Relaxed structures: W(110) on C-ended Ti3AlC(111) (antiperovskite structure)

The metal film is strained to fit the substrate, and the learned potential PET-MAD placed it. DFT then relaxed the substrate's upper half and the film's two nearest planes, with the rest of the film rigid.

The substrate's slab alone (16 Al, 16 C and 48 Ti atoms), relaxed in r2SCAN+rVV10:
80
Lattice="8.8255 5.0954 0 -5.8837 10.1908 0 0 0 27.6237" pbc="T T F"
Al 2.941 1.698 5.5
Al -0.001 6.793 5.5
Al 5.883 6.793 5.5
Al 2.941 11.889 5.5
Ti -0.001 1.68 5.652
Ti -1.488 4.254 5.651
Ti 1.485 4.254 5.651
Ti 4.396 4.254 5.651
Ti 7.369 4.254 5.651
Ti -2.943 6.775 5.652
Ti 2.941 6.775 5.652
Ti -4.429 9.35 5.651
Ti -1.457 9.35 5.651
Ti 1.454 9.35 5.651
Ti 4.427 9.35 5.651
Ti -0.001 11.871 5.652
C -0.001 3.397 6.771
C 5.883 3.397 6.771
C -2.942 8.492 6.771
C 2.941 8.492 6.771
Al 0 -0.001 7.977
Ti -1.468 2.549 7.993
Ti 1.469 2.549 7.992
Ti 4.416 2.549 7.993
Al -2.942 5.095 7.977
Ti 0.001 5.093 7.992
Al 2.942 5.095 7.977
Ti 5.884 5.093 7.992
Ti -4.41 7.644 7.993
Ti -1.473 7.645 7.992
Ti 1.474 7.644 7.993
Ti 4.411 7.644 7.992
Ti -2.941 10.188 7.992
Al 0 10.19 7.977
Ti 2.942 10.188 7.992
Ti 1.469 12.74 7.992
C 2.942 1.698 9.193
C 0 6.794 9.193
C 5.884 6.794 9.193
C 2.942 11.889 9.193
Ti 1.459 0.842 10.381
Al 0 3.397 10.403
Ti 2.942 3.41 10.381
Al 5.884 3.397 10.403
Ti -1.483 5.938 10.381
Ti 1.483 5.938 10.381
Ti 4.401 5.938 10.381
Ti 7.366 5.938 10.381
Al -2.942 8.492 10.403
Ti 0 8.506 10.381
Al 2.942 8.492 10.403
Ti 5.884 8.506 10.381
Ti -1.459 11.033 10.381
Ti 1.459 11.033 10.381
Ti 4.425 11.033 10.381
Ti 2.942 13.601 10.381
C 0 0 11.637
C -2.942 5.095 11.637
C 2.941 5.095 11.637
C 0 10.191 11.637
Al 2.941 1.698 12.724
Al -0.001 6.794 12.724
Al 5.883 6.793 12.724
Al 2.941 11.889 12.724
Ti -0.001 1.705 12.862
Ti -1.465 4.242 12.862
Ti 1.464 4.242 12.861
Ti 4.418 4.242 12.862
Ti 7.347 4.242 12.861
Ti -2.942 6.8 12.862
Ti 2.941 6.8 12.862
Ti -4.407 9.337 12.862
Ti -1.478 9.337 12.861
Ti 1.476 9.337 12.862
Ti 4.406 9.337 12.861
Ti -0.001 11.896 12.862
C -0.001 3.396 13.808
C 5.883 3.396 13.808
C -2.943 8.492 13.808
C 2.941 8.492 13.808

The strained film alone (72 W atoms), relaxed in r2SCAN+rVV10:
72
Lattice="8.8255 5.0954 0 -5.8837 10.1908 0 0 0 27.6237" pbc="T T F"
W 0.003 1.613 15.924
W 2.618 1.613 15.924
W -0.814 4.16 15.924
W 1.801 4.16 15.924
W 4.416 4.16 15.924
W 7.031 4.16 15.924
W -1.631 6.708 15.924
W 0.984 6.708 15.924
W 3.599 6.708 15.924
W 6.214 6.708 15.924
W -5.063 9.256 15.924
W -2.449 9.256 15.924
W 0.166 9.256 15.924
W 2.781 9.256 15.924
W 5.396 9.256 15.924
W -0.651 11.804 15.924
W 1.964 11.803 15.924
W 4.579 11.804 15.924
W 0.899 2.883 18.155
W 3.514 2.883 18.155
W -2.533 5.431 18.155
W 0.082 5.431 18.155
W 2.697 5.431 18.155
W 5.312 5.431 18.155
W 7.927 5.431 18.155
W -3.35 7.979 18.155
W -0.735 7.978 18.155
W 1.88 7.979 18.155
W 4.495 7.979 18.155
W 7.11 7.979 18.155
W -4.167 10.526 18.155
W -1.552 10.526 18.155
W 1.063 10.526 18.155
W 3.678 10.526 18.155
W 0.246 13.074 18.155
W 2.861 13.074 18.155
W -0.001 1.608 20.454
W 2.614 1.608 20.454
W -0.818 4.156 20.454
W 1.797 4.156 20.454
W 4.412 4.156 20.454
W 7.027 4.156 20.454
W -1.635 6.704 20.454
W 0.98 6.704 20.454
W 3.595 6.704 20.454
W 6.21 6.704 20.454
W -5.067 9.251 20.454
W -2.452 9.251 20.454
W 0.163 9.251 20.454
W 2.778 9.251 20.454
W 5.393 9.251 20.454
W -0.654 11.799 20.454
W 1.961 11.799 20.454
W 4.576 11.799 20.454
W 0.898 2.882 22.69
W 3.513 2.882 22.69
W -2.534 5.43 22.69
W 0.081 5.43 22.69
W 2.696 5.43 22.69
W 5.311 5.43 22.69
W 7.926 5.43 22.69
W -3.351 7.978 22.69
W -0.736 7.978 22.69
W 1.879 7.978 22.69
W 4.494 7.978 22.69
W 7.109 7.978 22.69
W -4.168 10.525 22.69
W -1.553 10.525 22.69
W 1.062 10.525 22.69
W 3.677 10.525 22.69
W 0.245 13.073 22.69
W 2.86 13.073 22.69
